Relaxed structures: P63/mmc Sc2O2S(0001) on P42/mnm TiO2(100)

5 cells of Sc2O2S(0001) on 4 of TiO2(100), with [1-100] along [001]; the film is strained by +4.0% and −3.2% in the plane and −0.1% along its normal. The learned potential PET-MAD placed the film on the substrate, for up to three pairs of terminations. DFT then relaxed up to 6 Å on each side of the interface, with the rest of the substrate held and the rest of the film rigid, and the same atoms of each slab alone.

The interface (94 O, 15 S, 30 Sc and 32 Ti atoms), relaxed in r2SCAN+rVV10:
171
Lattice="-5.9148 0 0 -2.9574 -9.175 0 0 0 50.4" pbc="T T F"
O -5.917 -7.46 7.01
O -2.959 -7.46 7.01
O -5.917 -2.873 7.01
O -2.959 -2.873 7.01
Ti -7.397 -6.964 7.984
Ti -4.44 -6.964 7.984
Ti -4.44 -2.377 7.984
Ti -1.482 -2.377 7.984
O -5.912 -5.762 8.766
O -2.955 -5.762 8.766
O -5.912 -1.175 8.766
O -2.955 -1.175 8.766
O -7.393 -8.17 9.353
O -4.435 -8.17 9.353
O -4.435 -3.583 9.353
O -1.478 -3.583 9.353
Ti -5.925 -4.62 10.226
Ti -2.967 -4.62 10.226
Ti -5.925 -0.033 10.226
Ti -2.967 -0.033 10.226
O -7.394 -5.435 11.121
O -4.437 -5.435 11.121
O -4.437 -0.848 11.121
O -1.479 -0.848 11.121
O -5.914 -7.725 11.635
O -2.957 -7.725 11.635
O -5.914 -3.138 11.635
O -2.957 -3.138 11.635
Ti -7.393 -6.881 12.54
Ti -4.436 -6.881 12.54
Ti -4.436 -2.294 12.54
Ti -1.479 -2.294 12.54
O -5.915 -5.983 13.438
O -2.957 -5.983 13.438
O -5.915 -1.396 13.438
O -2.957 -1.396 13.438
O -7.393 -8.277 13.935
O -4.436 -8.277 13.935
O -4.436 -3.689 13.935
O -1.479 -3.689 13.935
Ti -5.915 -4.588 14.834
Ti -2.957 -4.588 14.834
Ti -2.957 0 14.834
Ti 0 0 14.834
O -7.394 -5.485 15.731
O -4.436 -5.485 15.731
O -4.436 -0.898 15.731
O -1.479 -0.898 15.731
O -5.915 -7.779 16.229
O -2.957 -7.779 16.229
O -5.915 -3.192 16.229
O -2.957 -3.192 16.229
Ti -7.393 -6.881 17.127
Ti -4.436 -6.881 17.127
Ti -4.436 -2.294 17.127
Ti -1.479 -2.294 17.127
O -5.915 -5.983 18.025
O -2.957 -5.983 18.025
O -5.915 -1.396 18.025
O -2.957 -1.396 18.025
O -7.393 -8.277 18.523
O -4.436 -8.277 18.523
O -4.436 -3.689 18.523
O -1.479 -3.689 18.523
Ti -5.915 -4.588 19.421
Ti -2.957 -4.588 19.421
Ti -2.957 0 19.421
Ti 0 0 19.421
O -7.395 -5.493 20.315
O -4.433 -5.503 20.309
O -4.44 -0.885 20.288
O -1.473 -0.898 20.281
O -5.918 -3.195 20.842
O -2.965 -3.179 20.82
O -5.902 -7.815 20.866
O -2.962 -7.806 20.876
Ti -4.46 -6.948 21.688
Ti -1.539 -2.275 21.688
Ti -4.495 -2.239 21.724
Ti -7.501 -6.846 21.794
O -5.901 -5.902 22.523
O -5.949 -1.272 22.528
O -2.964 -5.937 22.609
O -2.951 -1.308 22.557
O -4.407 -3.52 23.131
O -1.45 -3.506 23.203
O -4.485 -8.165 23.281
O -7.384 -8.13 23.261
Ti -5.881 -4.626 23.777
Ti -3.068 -0.034 24.031
Ti -2.928 -4.434 24.148
Ti -0.135 -0.092 24.071
O -4.517 -1.054 24.692
O -7.305 -5.436 24.817
O -4.47 -5.239 24.845
O -1.482 -0.996 24.978
O -2.875 -3.535 25.768
O -6.168 -8.471 25.851
O -2.85 -8.21 25.865
O -5.577 -2.702 26.242
Sc -7.326 -6.716 26.398
O -5.534 -6.127 26.75
Sc -1.502 -2.43 26.697
Sc -4.656 -0.738 26.686
Sc -4.579 -4.328 26.837
Sc -4.568 -7.825 26.932
S -3.321 -6.079 28.428
S -0.631 -0.594 28.444
S -3.517 -2.352 28.476
S -6.526 -4.184 28.638
S -6.547 -8.03 28.665
Sc -7.461 -6.068 30.313
Sc -4.548 -4.22 30.342
Sc -1.571 -2.43 30.339
Sc -4.542 -7.918 30.368
Sc -4.519 -0.571 30.356
O -5.433 -6.075 30.838
O -8.464 -7.923 30.855
O -2.55 -4.236 30.853
O -5.463 -2.386 30.86
O -2.499 -0.583 30.869
O -4.587 -7.91 32.476
O -7.544 -6.075 32.476
O -4.587 -4.24 32.476
O -1.63 -2.405 32.476
O -4.587 -0.57 32.476
Sc -2.573 -7.91 32.996
Sc -5.53 -6.075 32.996
Sc -2.573 -4.24 32.996
Sc -5.53 -2.405 32.996
Sc -2.573 -0.57 32.996
S -6.527 -7.91 34.792
S -3.57 -6.075 34.792
S -6.527 -4.24 34.792
S -3.57 -2.405 34.792
S -0.613 -0.57 34.792
Sc -2.574 -7.912 36.588
Sc -5.531 -6.077 36.588
Sc -2.574 -4.242 36.588
Sc -5.531 -2.407 36.588
Sc -2.574 -0.572 36.588
O -4.586 -7.911 37.107
O -7.544 -6.076 37.107
O -4.586 -4.241 37.107
O -1.629 -2.406 37.107
O -4.586 -0.571 37.107
O -8.433 -7.911 38.727
O -5.476 -6.076 38.727
O -2.518 -4.241 38.727
O -5.476 -2.406 38.727
O -2.518 -0.571 38.727
Sc -4.533 -7.912 39.239
Sc -7.491 -6.077 39.239
Sc -4.533 -4.242 39.239
Sc -1.576 -2.407 39.239
Sc -4.533 -0.572 39.239
S -6.493 -7.915 41.029
S -3.536 -6.08 41.029
S -6.493 -4.245 41.029
S -3.536 -2.41 41.029
S -0.578 -0.575 41.029
Sc -4.533 -7.909 42.812
Sc -7.49 -6.074 42.812
Sc -4.533 -4.239 42.812
Sc -1.575 -2.404 42.812
Sc -4.533 -0.569 42.812
O -8.46 -7.91 43.382
O -5.502 -6.075 43.382
O -2.545 -4.24 43.382
O -5.502 -2.405 43.382
O -2.545 -0.57 43.382

The strained slab of P63/mmc Sc2O2S(0001) alone (30 O, 15 S and 30 Sc atoms), relaxed in r2SCAN+rVV10:
75
Lattice="-5.9148 0 0 -2.9574 -9.175 0 0 0 30.24" pbc="T T F"
O -8.444 -7.878 6.53
O -5.487 -6.045 6.53
O -2.529 -4.208 6.53
O -5.485 -2.373 6.531
O -2.53 -0.537 6.53
Sc -4.515 -7.871 7.099
Sc -7.471 -6.038 7.1
Sc -4.513 -4.201 7.1
Sc -1.557 -2.367 7.101
Sc -4.514 -0.533 7.1
S -6.479 -7.883 8.884
S -3.521 -6.048 8.883
S -6.479 -4.213 8.884
S -3.522 -2.378 8.883
S -0.564 -0.544 8.884
Sc -4.52 -7.881 10.673
Sc -7.478 -6.046 10.673
Sc -4.52 -4.211 10.674
Sc -1.562 -2.376 10.673
Sc -4.521 -0.54 10.673
O -8.421 -7.881 11.187
O -5.463 -6.045 11.187
O -2.506 -4.21 11.186
O -5.463 -2.375 11.186
O -2.506 -0.54 11.187
O -4.575 -7.88 12.805
O -7.533 -6.045 12.805
O -4.575 -4.21 12.805
O -1.618 -2.376 12.805
O -4.575 -0.54 12.805
Sc -2.561 -7.88 13.325
Sc -5.518 -6.045 13.325
Sc -2.561 -4.21 13.325
Sc -5.518 -2.375 13.325
Sc -2.561 -0.54 13.325
S -6.516 -7.881 15.121
S -3.559 -6.046 15.121
S -6.516 -4.211 15.121
S -3.558 -2.376 15.121
S -0.601 -0.541 15.121
Sc -2.562 -7.883 16.916
Sc -5.519 -6.048 16.916
Sc -2.562 -4.213 16.916
Sc -5.519 -2.378 16.916
Sc -2.562 -0.543 16.916
O -4.575 -7.882 17.436
O -7.532 -6.047 17.436
O -4.575 -4.212 17.436
O -1.617 -2.377 17.436
O -4.575 -0.542 17.436
O -8.422 -7.882 19.055
O -5.464 -6.047 19.055
O -2.507 -4.212 19.055
O -5.464 -2.377 19.055
O -2.507 -0.542 19.055
Sc -4.521 -7.883 19.568
Sc -7.479 -6.048 19.568
Sc -4.521 -4.213 19.568
Sc -1.564 -2.378 19.568
Sc -4.521 -0.543 19.568
S -6.481 -7.885 21.358
S -3.524 -6.051 21.358
S -6.481 -4.215 21.358
S -3.524 -2.381 21.358
S -0.567 -0.546 21.358
Sc -4.521 -7.88 23.141
Sc -7.479 -6.045 23.141
Sc -4.521 -4.21 23.141
Sc -1.564 -2.375 23.141
Sc -4.521 -0.54 23.141
O -8.448 -7.881 23.71
O -5.49 -6.046 23.71
O -2.533 -4.211 23.71
O -5.49 -2.376 23.71
O -2.533 -0.541 23.71
